Relaxed structures from a DFT study of an adlayer of cod on Ru(0001)

They can include metastable forms and reference structures, such as a clean host or a free molecule. Learned potentials proposed many of the starting structures, and made any amorphous part.

A slab (C8H12Ru64), relaxed in rev-vdW-DF2 with the first 32 atoms held:
84
Lattice="10.8425 0 0 -5.4212 9.3898 0 0 0 27.5" pbc="T T F"
Ru 0 1.565 6
Ru 2.711 1.565 6
Ru 5.421 1.565 6
Ru 8.132 1.565 6
Ru -1.355 3.912 6
Ru 1.355 3.912 6
Ru 4.066 3.912 6
Ru 6.777 3.912 6
Ru -2.711 6.26 6
Ru 0 6.26 6
Ru 2.711 6.26 6
Ru 5.421 6.26 6
Ru -4.066 8.607 6
Ru -1.355 8.607 6
Ru 1.355 8.607 6
Ru 4.066 8.607 6
Ru 1.355 0.783 8.138
Ru 4.066 0.783 8.138
Ru 6.777 0.783 8.138
Ru 9.487 0.783 8.138
Ru 0 3.13 8.138
Ru 2.711 3.13 8.138
Ru 5.421 3.13 8.138
Ru 8.132 3.13 8.138
Ru -1.355 5.477 8.138
Ru 1.355 5.477 8.138
Ru 4.066 5.477 8.138
Ru 6.777 5.477 8.138
Ru -2.711 7.825 8.138
Ru 0 7.825 8.138
Ru 2.711 7.825 8.138
Ru 5.421 7.825 8.138
Ru -0.011 1.547 10.27
Ru 8.157 1.549 10.265
Ru 2.733 1.562 10.275
Ru 5.424 1.554 10.271
Ru -1.339 3.903 10.263
Ru 1.366 3.905 10.269
Ru 4.075 3.905 10.271
Ru 6.782 3.917 10.261
Ru 5.435 6.236 10.262
Ru -2.704 6.259 10.256
Ru 0.007 6.258 10.264
Ru 2.721 6.254 10.267
Ru -4.054 8.604 10.266
Ru -1.351 8.604 10.26
Ru 1.376 8.603 10.273
Ru 4.074 8.624 10.258
Ru 4.072 0.776 12.327
Ru 2.736 3.142 12.325
Ru 5.393 3.147 12.322
Ru 0.036 3.184 12.321
Ru 8.165 3.165 12.341
Ru 4.069 5.44 12.318
Ru -1.346 5.504 12.312
Ru 1.359 5.476 12.319
Ru 6.781 5.475 12.319
Ru -2.677 7.806 12.32
Ru -0.007 7.812 12.318
Ru 2.68 7.775 12.321
Ru 5.427 7.793 12.336
Ru 6.772 0.739 12.366
Ru 1.377 0.804 12.358
Ru 9.494 0.784 12.792
H 1.301 0.471 14.24
H 6.787 1.107 14.217
H 7.905 3.094 14.163
H 5.621 7.872 14.178
C 8.657 2.184 14.297
C 4.868 8.771 14.303
C 0.165 0.637 14.394
C 7.933 0.93 14.37
H -0.701 3.571 14.921
H 3.351 7.39 14.869
C -1.147 2.636 15.31
C 3.802 8.312 15.285
C 2.697 9.347 15.531
C -0.034 1.608 15.553
H 0.913 2.14 15.733
H 1.746 8.822 15.706
H 4.279 8.01 16.238
H -1.646 2.911 16.261
H 8.327 0.543 16.442
H -0.239 1.017 16.463

A slab (C8H12Ru64), relaxed in rev-vdW-DF2 with the first 32 atoms held:
84
Lattice="10.8425 0 0 -5.4212 9.3898 0 0 0 27.5" pbc="T T F"
Ru 0 1.565 6
Ru 2.711 1.565 6
Ru 5.421 1.565 6
Ru 8.132 1.565 6
Ru -1.355 3.912 6
Ru 1.355 3.912 6
Ru 4.066 3.912 6
Ru 6.777 3.912 6
Ru -2.711 6.26 6
Ru 0 6.26 6
Ru 2.711 6.26 6
Ru 5.421 6.26 6
Ru -4.066 8.607 6
Ru -1.355 8.607 6
Ru 1.355 8.607 6
Ru 4.066 8.607 6
Ru 1.355 0.783 8.138
Ru 4.066 0.783 8.138
Ru 6.777 0.783 8.138
Ru 9.487 0.783 8.138
Ru 0 3.13 8.138
Ru 2.711 3.13 8.138
Ru 5.421 3.13 8.138
Ru 8.132 3.13 8.138
Ru -1.355 5.477 8.138
Ru 1.355 5.477 8.138
Ru 4.066 5.477 8.138
Ru 6.777 5.477 8.138
Ru -2.711 7.825 8.138
Ru 0 7.825 8.138
Ru 2.711 7.825 8.138
Ru 5.421 7.825 8.138
Ru 5.432 6.262 10.242
Ru 0.002 1.569 10.269
Ru 2.723 1.572 10.267
Ru 5.428 1.569 10.287
Ru 8.139 1.563 10.278
Ru -1.344 3.914 10.274
Ru 1.367 3.908 10.26
Ru 4.069 3.912 10.279
Ru 6.783 3.9 10.27
Ru -2.706 6.266 10.255
Ru 0 6.257 10.26
Ru 2.729 6.257 10.268
Ru -4.064 8.601 10.271
Ru -1.357 8.599 10.27
Ru 1.361 8.601 10.277
Ru 4.09 8.599 10.27
Ru 1.347 0.818 12.328
Ru 4.093 0.785 12.343
Ru 6.792 0.787 12.328
Ru 9.46 0.795 12.32
Ru 5.42 3.117 12.328
Ru 8.147 3.119 12.326
Ru -0.005 3.155 12.326
Ru 2.723 3.168 12.327
Ru -1.332 5.464 12.312
Ru 1.355 5.474 12.323
Ru 4.068 5.474 12.342
Ru 6.792 5.46 12.324
Ru 0.047 7.814 12.318
Ru 2.686 7.843 12.315
Ru -2.667 7.849 12.445
Ru 5.414 7.851 12.457
H 1.258 1.217 14.2
H 6.916 5.113 14.217
C -2.59 9.005 14.322
H 3.752 0.269 14.367
H 4.447 6.069 14.397
C 5.361 6.723 14.352
C -2.256 7.623 14.57
C 5.037 8.104 14.595
H -1.173 7.467 14.69
H 3.957 8.27 14.721
C 1.652 0.379 14.887
C 6.547 5.959 14.906
C -3.04 6.654 15.442
C -5.006 9.069 15.456
H -0.275 0.495 15.73
H 2.059 1.043 15.677
H 6.151 5.313 15.717
H -2.345 5.835 15.695
H -3.28 7.143 16.403
H -4.74 8.577 16.408

A slab (C8H12Ru64), relaxed in rev-vdW-DF2 with the first 32 atoms held:
84
Lattice="10.8425 0 0 -5.4212 9.3898 0 0 0 27.5" pbc="T T F"
Ru 0 1.565 6
Ru 2.711 1.565 6
Ru 5.421 1.565 6
Ru 8.132 1.565 6
Ru -1.355 3.912 6
Ru 1.355 3.912 6
Ru 4.066 3.912 6
Ru 6.777 3.912 6
Ru -2.711 6.26 6
Ru 0 6.26 6
Ru 2.711 6.26 6
Ru 5.421 6.26 6
Ru -4.066 8.607 6
Ru -1.355 8.607 6
Ru 1.355 8.607 6
Ru 4.066 8.607 6
Ru 1.355 0.783 8.138
Ru 4.066 0.783 8.138
Ru 6.777 0.783 8.138
Ru 9.487 0.783 8.138
Ru 0 3.13 8.138
Ru 2.711 3.13 8.138
Ru 5.421 3.13 8.138
Ru 8.132 3.13 8.138
Ru -1.355 5.477 8.138
Ru 1.355 5.477 8.138
Ru 4.066 5.477 8.138
Ru 6.777 5.477 8.138
Ru -2.711 7.825 8.138
Ru 0 7.825 8.138
Ru 2.711 7.825 8.138
Ru 5.421 7.825 8.138
Ru -4.077 8.596 10.241
Ru 0.003 1.561 10.268
Ru 2.723 1.577 10.259
Ru 5.43 1.559 10.273
Ru 8.136 1.566 10.281
Ru -1.35 3.907 10.265
Ru 1.362 3.909 10.259
Ru 4.065 3.902 10.261
Ru 6.788 3.918 10.261
Ru -2.715 6.265 10.274
Ru 0.006 6.256 10.265
Ru 2.709 6.265 10.263
Ru 5.435 6.269 10.26
Ru -1.342 8.612 10.265
Ru 1.355 8.604 10.272
Ru 4.093 8.595 10.286
Ru 1.383 0.784 12.321
Ru 4.099 0.811 12.32
Ru 6.761 0.786 12.327
Ru 2.71 3.127 12.322
Ru 5.426 3.095 12.314
Ru 8.134 3.143 12.327
Ru 0.005 3.157 12.325
Ru -1.344 5.455 12.322
Ru 1.327 5.47 12.321
Ru 4.054 5.481 12.323
Ru -2.677 7.821 12.327
Ru -0.002 7.827 12.322
Ru 2.646 7.825 12.323
Ru 9.458 0.792 12.361
Ru 6.812 5.5 12.404
Ru 5.324 7.842 12.675
H 4.274 5.259 14.08
H 1.389 0.679 14.155
C 4.856 6.307 14.237
C -4.483 8.976 14.221
H 9.981 0.747 14.333
H -2.505 8.106 14.379
C 4.927 9.067 14.443
C 6.254 5.878 14.495
H 6.321 4.817 14.809
H 2.914 6.813 14.97
C -3.457 8.166 14.997
C 3.955 6.912 15.327
C -3.794 6.745 15.456
C 4.235 8.387 15.609
H -2.841 6.242 15.686
H 3.291 8.911 15.821
H -3.103 8.763 15.863
H 4.029 6.301 16.247
H 6.493 6.797 16.414
H 4.87 8.51 16.505

A slab (C8H12Ru64), relaxed in rev-vdW-DF2 with the first 32 atoms held:
84
Lattice="10.8425 0 0 -5.4212 9.3898 0 0 0 27.5" pbc="T T F"
Ru 0 1.565 6
Ru 2.711 1.565 6
Ru 5.421 1.565 6
Ru 8.132 1.565 6
Ru -1.355 3.912 6
Ru 1.355 3.912 6
Ru 4.066 3.912 6
Ru 6.777 3.912 6
Ru -2.711 6.26 6
Ru 0 6.26 6
Ru 2.711 6.26 6
Ru 5.421 6.26 6
Ru -4.066 8.607 6
Ru -1.355 8.607 6
Ru 1.355 8.607 6
Ru 4.066 8.607 6
Ru 1.355 0.783 8.138
Ru 4.066 0.783 8.138
Ru 6.777 0.783 8.138
Ru 9.487 0.783 8.138
Ru 0 3.13 8.138
Ru 2.711 3.13 8.138
Ru 5.421 3.13 8.138
Ru 8.132 3.13 8.138
Ru -1.355 5.477 8.138
Ru 1.355 5.477 8.138
Ru 4.066 5.477 8.138
Ru 6.777 5.477 8.138
Ru -2.711 7.825 8.138
Ru 0 7.825 8.138
Ru 2.711 7.825 8.138
Ru 5.421 7.825 8.138
Ru 2.704 1.548 10.257
Ru 0.016 1.55 10.265
Ru 5.423 1.558 10.257
Ru 8.125 1.564 10.266
Ru -1.351 3.916 10.268
Ru 1.358 3.901 10.276
Ru 4.069 3.915 10.271
Ru 6.787 3.91 10.276
Ru 5.418 6.247 10.274
Ru -2.709 6.251 10.272
Ru 0.009 6.253 10.264
Ru 2.72 6.255 10.263
Ru -4.061 8.619 10.261
Ru -1.354 8.607 10.254
Ru 1.368 8.606 10.26
Ru 4.076 8.604 10.268
Ru 6.77 0.775 12.32
Ru 9.453 0.801 12.342
Ru 5.452 3.14 12.317
Ru 8.115 3.146 12.32
Ru -0.024 3.18 12.32
Ru 6.771 5.45 12.33
Ru -1.356 5.474 12.32
Ru 1.35 5.494 12.326
Ru 4.062 5.471 12.331
Ru -2.675 7.794 12.327
Ru 0.044 7.817 12.308
Ru 2.691 7.804 12.325
Ru 4.056 0.74 12.359
Ru 2.702 3.113 12.358
Ru 5.446 7.798 12.357
Ru 1.279 0.82 12.676
H 3.07 2.828 14.114
H 9.559 0.598 14.228
H 5.318 8.047 14.234
C -0.14 0.801 14.311
C 2.434 1.833 14.277
H -2.062 7.98 14.316
C -4.804 8.95 14.349
C 3.498 0.793 14.446
H 4.417 1.183 14.92
H -0.46 2.83 14.893
C -2.322 8.826 15.033
C 0.069 1.94 15.287
C -3.786 8.606 15.428
C 1.554 2.255 15.484
H 1.671 3.338 15.646
H -3.9 7.538 15.674
H -1.665 8.578 15.888
H -0.42 1.705 16.253
H -4.03 9.163 16.348
H 1.948 1.764 16.387

A slab (C8H12Ru64), relaxed in rev-vdW-DF2 with the first 32 atoms held:
84
Lattice="10.8425 0 0 -5.4212 9.3898 0 0 0 27.5" pbc="T T F"
Ru 0 1.565 6
Ru 2.711 1.565 6
Ru 5.421 1.565 6
Ru 8.132 1.565 6
Ru -1.355 3.912 6
Ru 1.355 3.912 6
Ru 4.066 3.912 6
Ru 6.777 3.912 6
Ru -2.711 6.26 6
Ru 0 6.26 6
Ru 2.711 6.26 6
Ru 5.421 6.26 6
Ru -4.066 8.607 6
Ru -1.355 8.607 6
Ru 1.355 8.607 6
Ru 4.066 8.607 6
Ru 1.355 0.783 8.138
Ru 4.066 0.783 8.138
Ru 6.777 0.783 8.138
Ru 9.487 0.783 8.138
Ru 0 3.13 8.138
Ru 2.711 3.13 8.138
Ru 5.421 3.13 8.138
Ru 8.132 3.13 8.138
Ru -1.355 5.477 8.138
Ru 1.355 5.477 8.138
Ru 4.066 5.477 8.138
Ru 6.777 5.477 8.138
Ru -2.711 7.825 8.138
Ru 0 7.825 8.138
Ru 2.711 7.825 8.138
Ru 5.421 7.825 8.138
Ru 0 1.56 10.255
Ru 2.713 1.558 10.261
Ru 5.425 1.563 10.264
Ru 8.136 1.557 10.28
Ru -1.335 3.905 10.256
Ru 1.349 3.917 10.253
Ru 4.073 3.913 10.261
Ru 6.776 3.906 10.263
Ru 0.017 6.246 10.257
Ru -2.699 6.253 10.274
Ru 2.715 6.262 10.255
Ru 5.423 6.253 10.278
Ru -4.059 8.609 10.278
Ru -1.35 8.611 10.263
Ru 1.364 8.608 10.28
Ru 4.076 8.601 10.276
Ru 1.355 0.787 12.323
Ru 4.065 0.817 12.328
Ru 6.776 0.783 12.33
Ru 9.483 0.759 12.333
Ru 2.741 3.112 12.304
Ru 5.391 3.114 12.329
Ru 8.119 3.096 12.322
Ru 4.061 5.475 12.322
Ru 6.744 5.465 12.343
Ru 2.729 7.839 12.333
Ru 5.406 7.834 12.329
Ru -2.717 7.859 12.343
Ru 0.023 7.852 12.322
Ru -0.011 3.159 12.386
Ru -1.431 5.521 12.426
Ru 1.324 5.473 12.388
C -2.528 5.315 14.28
H 7.185 5.53 14.272
C -1.803 6.573 14.281
H -2.555 7.443 14.274
H 8 3.199 14.439
H -0.121 7.896 14.438
C 0.219 3.701 14.487
C 0.964 4.995 14.487
H 0.932 2.866 14.642
H 2.044 4.797 14.641
C 8.5 4.017 15.041
C -0.586 7.058 15.042
C -0.955 3.511 15.435
C 0.54 6.104 15.439
H -1.067 2.43 15.62
H 1.422 6.738 15.632
H 7.858 4.046 15.945
H -0.931 7.604 15.944
H -0.689 3.955 16.414
H 0.281 5.649 16.415

A slab (C16H24Ru64), relaxed in rev-vdW-DF2 with the first 32 atoms held:
104
Lattice="10.8425 0 0 -5.4212 9.3898 0 0 0 27.5" pbc="T T F"
Ru 0 1.565 6
Ru 2.711 1.565 6
Ru 5.421 1.565 6
Ru 8.132 1.565 6
Ru -1.355 3.912 6
Ru 1.355 3.912 6
Ru 4.066 3.912 6
Ru 6.777 3.912 6
Ru -2.711 6.26 6
Ru 0 6.26 6
Ru 2.711 6.26 6
Ru 5.421 6.26 6
Ru -4.066 8.607 6
Ru -1.355 8.607 6
Ru 1.355 8.607 6
Ru 4.066 8.607 6
Ru 1.355 0.783 8.138
Ru 4.066 0.783 8.138
Ru 6.777 0.783 8.138
Ru 9.487 0.783 8.138
Ru 0 3.13 8.138
Ru 2.711 3.13 8.138
Ru 5.421 3.13 8.138
Ru 8.132 3.13 8.138
Ru -1.355 5.477 8.138
Ru 1.355 5.477 8.138
Ru 4.066 5.477 8.138
Ru 6.777 5.477 8.138
Ru -2.711 7.825 8.138
Ru 0 7.825 8.138
Ru 2.711 7.825 8.138
Ru 5.421 7.825 8.138
Ru 0.007 1.556 10.279
Ru 2.723 1.553 10.278
Ru 5.414 1.565 10.264
Ru 8.152 1.557 10.261
Ru -1.347 3.911 10.265
Ru 1.365 3.913 10.274
Ru 4.079 3.885 10.26
Ru 6.775 3.914 10.267
Ru -2.709 6.256 10.269
Ru 0.021 6.252 10.265
Ru 2.716 6.281 10.255
Ru 5.431 6.26 10.26
Ru -4.045 8.61 10.273
Ru -1.358 8.597 10.259
Ru 1.376 8.594 10.26
Ru 4.051 8.594 10.265
Ru 6.821 0.827 12.32
Ru 9.511 0.836 12.32
Ru -0.009 3.135 12.318
Ru 2.693 3.149 12.308
Ru 5.448 3.14 12.314
Ru 8.143 3.16 12.312
Ru 1.319 5.44 12.318
Ru -1.353 5.463 12.315
Ru 4.066 5.459 12.325
Ru 6.803 5.462 12.315
Ru -2.708 7.8 12.319
Ru 0.009 7.778 12.341
Ru 5.426 7.841 12.343
Ru 1.364 0.799 12.356
Ru 4.01 0.806 12.471
Ru 2.714 7.828 12.807
H 6.603 0.788 14.149
H 4.234 5.538 14.182
H 5.352 7.496 14.221
H 0.032 8.171 14.19
C 2.805 0.32 14.338
C 3.493 6.438 14.316
C 1.897 9.254 14.296
H 1.834 0.897 14.407
C 4.225 7.69 14.389
C 1.165 8.004 14.372
C 3.946 1.198 14.565
H 2.87 3.071 14.695
H 1.967 5.083 14.924
H 4.791 0.683 15.049
H 8.778 1.255 14.965
H 4.624 3.21 14.986
H -1.926 7.71 14.954
H -3.667 7.945 15.057
C 3.743 2.565 15.172
C -2.702 8.453 15.212
C 8.347 0.303 15.324
C 2.435 6.004 15.319
C 4.056 8.675 15.54
C 1.337 7.05 15.55
H 0.382 6.532 15.732
H 5.001 9.222 15.673
H 7.84 0.536 16.283
H 2.917 5.723 16.277
H 1.549 7.648 16.455
H 3.894 8.099 16.469
C 3.504 2.477 16.704
C -2.545 8.818 16.719
H -1.499 9.118 16.898
C 1.938 0.522 17.136
C 2.199 1.839 17.096
H 4.354 1.918 17.137
H 3.554 3.494 17.126
H -2.725 7.906 17.313
H 0.933 0.21 17.439
H 1.388 2.527 17.358

A slab (C16H24Ru64), relaxed in rev-vdW-DF2 with the first 32 atoms held:
104
Lattice="10.8425 0 0 -5.4212 9.3898 0 0 0 27.5" pbc="T T F"
Ru 0 1.565 6
Ru 2.711 1.565 6
Ru 5.421 1.565 6
Ru 8.132 1.565 6
Ru -1.355 3.912 6
Ru 1.355 3.912 6
Ru 4.066 3.912 6
Ru 6.777 3.912 6
Ru -2.711 6.26 6
Ru 0 6.26 6
Ru 2.711 6.26 6
Ru 5.421 6.26 6
Ru -4.066 8.607 6
Ru -1.355 8.607 6
Ru 1.355 8.607 6
Ru 4.066 8.607 6
Ru 1.355 0.783 8.138
Ru 4.066 0.783 8.138
Ru 6.777 0.783 8.138
Ru 9.487 0.783 8.138
Ru 0 3.13 8.138
Ru 2.711 3.13 8.138
Ru 5.421 3.13 8.138
Ru 8.132 3.13 8.138
Ru -1.355 5.477 8.138
Ru 1.355 5.477 8.138
Ru 4.066 5.477 8.138
Ru 6.777 5.477 8.138
Ru -2.711 7.825 8.138
Ru 0 7.825 8.138
Ru 2.711 7.825 8.138
Ru 5.421 7.825 8.138
Ru 1.363 8.611 10.231
Ru 0.023 1.546 10.27
Ru 2.696 1.553 10.268
Ru 5.428 1.553 10.274
Ru 8.126 1.566 10.273
Ru -1.353 3.911 10.275
Ru 1.356 3.898 10.27
Ru 4.07 3.921 10.262
Ru 6.778 3.906 10.265
Ru 5.415 6.237 10.259
Ru -2.705 6.256 10.264
Ru -0.002 6.277 10.265
Ru 2.717 6.259 10.256
Ru -4.067 8.622 10.266
Ru -1.354 8.594 10.276
Ru 4.077 8.6 10.271
Ru 4.051 0.756 12.347
Ru 6.77 0.802 12.315
Ru 9.492 0.81 12.339
Ru 8.113 3.143 12.317
Ru -0.026 3.173 12.311
Ru 5.444 3.155 12.315
Ru 6.774 5.44 12.317
Ru -1.374 5.465 12.316
Ru 1.348 5.464 12.297
Ru 4.074 5.464 12.315
Ru -2.697 7.775 12.312
Ru 2.697 7.823 12.332
Ru 5.427 7.782 12.345
Ru 2.693 3.155 12.353
Ru 0.02 7.817 12.486
Ru 1.341 0.773 12.826
H 9.532 0.433 14.21
H 3.987 1.075 14.243
H 2.893 3.091 14.191
H 5.216 7.838 14.19
C 1.291 8.373 14.247
C 2.145 2.184 14.319
H 2.317 7.853 14.273
C -4.885 8.743 14.324
C -0.187 0.61 14.397
C 2.856 0.928 14.421
H 1.429 5.572 14.53
C 0.253 7.403 14.575
H 7.56 0.94 14.784
H 0.622 3.532 14.901
H -3.329 7.411 14.911
C 6.793 0.229 15.14
H 5.841 0.781 15.127
H -0.602 7.837 15.109
H -0.239 5.393 15.151
C 0.636 6.065 15.153
C 1.084 2.622 15.315
C -3.833 8.304 15.329
C 2.624 0.005 15.615
C -0.027 1.591 15.552
H -0.982 2.125 15.692
H -1.848 8.931 15.92
H 1.562 2.917 16.271
H -4.322 7.968 16.267
H 2.312 0.625 16.472
H 0.151 1.019 16.48
C 1.193 6.182 16.602
C 1.677 9.215 16.618
H 3.409 6.187 16.7
C 2.538 6.852 16.694
C 2.753 8.177 16.728
H 3.789 8.534 16.764
H 1.26 5.169 17.029
H 0.743 8.833 17.062
H 7.372 0.737 17.174
H 0.444 6.729 17.202

A slab (C16H24Ru64), relaxed in rev-vdW-DF2 with the first 32 atoms held:
104
Lattice="10.8425 0 0 -5.4212 9.3898 0 0 0 27.5" pbc="T T F"
Ru 0 1.565 6
Ru 2.711 1.565 6
Ru 5.421 1.565 6
Ru 8.132 1.565 6
Ru -1.355 3.912 6
Ru 1.355 3.912 6
Ru 4.066 3.912 6
Ru 6.777 3.912 6
Ru -2.711 6.26 6
Ru 0 6.26 6
Ru 2.711 6.26 6
Ru 5.421 6.26 6
Ru -4.066 8.607 6
Ru -1.355 8.607 6
Ru 1.355 8.607 6
Ru 4.066 8.607 6
Ru 1.355 0.783 8.138
Ru 4.066 0.783 8.138
Ru 6.777 0.783 8.138
Ru 9.487 0.783 8.138
Ru 0 3.13 8.138
Ru 2.711 3.13 8.138
Ru 5.421 3.13 8.138
Ru 8.132 3.13 8.138
Ru -1.355 5.477 8.138
Ru 1.355 5.477 8.138
Ru 4.066 5.477 8.138
Ru 6.777 5.477 8.138
Ru -2.711 7.825 8.138
Ru 0 7.825 8.138
Ru 2.711 7.825 8.138
Ru 5.421 7.825 8.138
Ru 0.004 1.561 10.27
Ru 2.72 1.571 10.261
Ru 5.421 1.588 10.259
Ru 8.135 1.581 10.261
Ru -1.349 3.919 10.265
Ru 1.36 3.915 10.251
Ru 4.087 3.902 10.267
Ru 6.758 3.906 10.255
Ru -2.701 6.271 10.278
Ru 0.017 6.255 10.282
Ru 2.7 6.265 10.272
Ru 5.424 6.257 10.27
Ru -4.058 8.601 10.258
Ru -1.363 8.606 10.273
Ru 1.371 8.599 10.265
Ru 4.066 8.602 10.27
Ru 1.339 0.773 12.311
Ru 4.016 0.802 12.35
Ru 6.823 0.816 12.335
Ru 9.499 0.786 12.312
Ru 0.002 3.112 12.305
Ru 2.667 3.119 12.308
Ru 8.168 3.124 12.302
Ru -1.339 5.495 12.345
Ru 4.046 5.48 12.346
Ru 6.781 5.497 12.347
Ru -2.728 7.836 12.321
Ru -0.018 7.844 12.305
Ru 2.736 7.84 12.316
Ru 5.423 7.863 12.32
Ru 1.295 5.514 12.493
Ru 5.41 3.132 12.825
H 4.278 0.588 14.172
H 6.579 0.655 14.185
H 6.583 5.634 14.192
C 4.682 1.684 14.329
C 6.206 4.527 14.325
H 4.303 5.533 14.281
C 6.131 1.714 14.362
C 4.761 4.489 14.435
C 0.141 5.122 14.351
H -0.874 5.63 14.381
C 1.206 6.09 14.556
H 0.017 7.916 14.57
H -0.729 3.245 15.043
H 8.163 4.028 14.958
H 2.096 5.67 15.045
H 1.753 8.138 14.955
H 2.76 2.182 15.056
H 1.029 3.275 15.076
C 0.893 7.46 15.103
C 0.137 3.895 15.258
C 7.136 3.864 15.324
C 3.802 2.312 15.393
C 6.898 2.358 15.513
H 7.87 1.848 15.612
C 4.095 3.799 15.624
H 3.156 4.314 15.873
H 3.894 1.742 16.34
H 7.067 4.395 16.294
H 6.346 2.165 16.452
H 4.75 3.933 16.503
C 0.558 7.414 16.62
C 0.133 4.331 16.757
H 1.137 4.716 17.002
C -0.724 6.705 16.966
H 0.515 8.451 16.994
C -0.9 5.378 17.057
H 1.415 6.933 17.127
H -1.593 7.348 17.145
H -1.9 5.015 17.314
H -0.031 3.436 17.38

A slab (C16H24Ru64), relaxed in rev-vdW-DF2 with the first 32 atoms held:
104
Lattice="10.8425 0 0 -5.4212 9.3898 0 0 0 27.5" pbc="T T F"
Ru 0 1.565 6
Ru 2.711 1.565 6
Ru 5.421 1.565 6
Ru 8.132 1.565 6
Ru -1.355 3.912 6
Ru 1.355 3.912 6
Ru 4.066 3.912 6
Ru 6.777 3.912 6
Ru -2.711 6.26 6
Ru 0 6.26 6
Ru 2.711 6.26 6
Ru 5.421 6.26 6
Ru -4.066 8.607 6
Ru -1.355 8.607 6
Ru 1.355 8.607 6
Ru 4.066 8.607 6
Ru 1.355 0.783 8.138
Ru 4.066 0.783 8.138
Ru 6.777 0.783 8.138
Ru 9.487 0.783 8.138
Ru 0 3.13 8.138
Ru 2.711 3.13 8.138
Ru 5.421 3.13 8.138
Ru 8.132 3.13 8.138
Ru -1.355 5.477 8.138
Ru 1.355 5.477 8.138
Ru 4.066 5.477 8.138
Ru 6.777 5.477 8.138
Ru -2.711 7.825 8.138
Ru 0 7.825 8.138
Ru 2.711 7.825 8.138
Ru 5.421 7.825 8.138
Ru -0.016 1.549 10.268
Ru 2.729 1.558 10.268
Ru 5.42 1.557 10.256
Ru 8.156 1.55 10.263
Ru -1.34 3.906 10.26
Ru 1.366 3.902 10.263
Ru 4.081 3.894 10.264
Ru 6.776 3.906 10.274
Ru 5.437 6.245 10.266
Ru -2.702 6.26 10.257
Ru 0.008 6.26 10.268
Ru 2.722 6.263 10.274
Ru -4.058 8.605 10.269
Ru -1.35 8.599 10.265
Ru 1.378 8.599 10.271
Ru 4.07 8.625 10.254
Ru 1.366 0.8 12.346
Ru 4.072 0.755 12.317
Ru 0.01 3.176 12.312
Ru 8.173 3.161 12.332
Ru -1.347 5.497 12.31
Ru 1.339 5.498 12.309
Ru 4.092 5.453 12.33
Ru 6.822 5.502 12.308
Ru -2.677 7.815 12.318
Ru -0.003 7.813 12.321
Ru 2.674 7.796 12.32
Ru 5.437 7.809 12.335
Ru 6.766 0.738 12.352
Ru 2.723 3.13 12.352
Ru 5.365 3.186 12.394
Ru 9.495 0.804 12.812
H 6.719 1.075 14.184
H 7.896 3.053 14.156
H 5.61 7.869 14.179
H 1.242 0.516 14.287
C 7.87 0.886 14.34
C 8.608 2.135 14.323
C 4.505 4.046 14.275
H 4.323 5.187 14.284
C 4.839 8.756 14.298
C 0.111 0.629 14.446
C 3.17 3.394 14.452
H 2.018 5.219 14.674
H 3.26 2.385 14.897
H 1.089 3.741 14.87
H 3.354 7.336 14.852
H -0.837 3.516 15.121
C 2.057 4.199 15.123
H 6.056 2.827 15.185
H 6.414 4.563 15.159
C 5.609 3.824 15.328
C 3.762 8.28 15.26
C -1.271 2.547 15.422
C 2.607 9.27 15.475
H 1.667 8.704 15.574
C -0.16 1.517 15.658
H 0.768 2.025 15.951
H 4.228 8.006 16.226
H 8.161 0.438 16.42
H 9.008 2.741 16.357
H -0.42 0.859 16.505
C 2.136 4.349 16.667
C 5.133 3.88 16.802
H 4.451 3.03 16.973
H 1.136 4.639 17.033
H 2.358 3.359 17.103
C 3.144 5.369 17.11
C 4.467 5.165 17.17
H 6.019 3.712 17.439
H 2.752 6.362 17.352
H 5.12 5.997 17.458
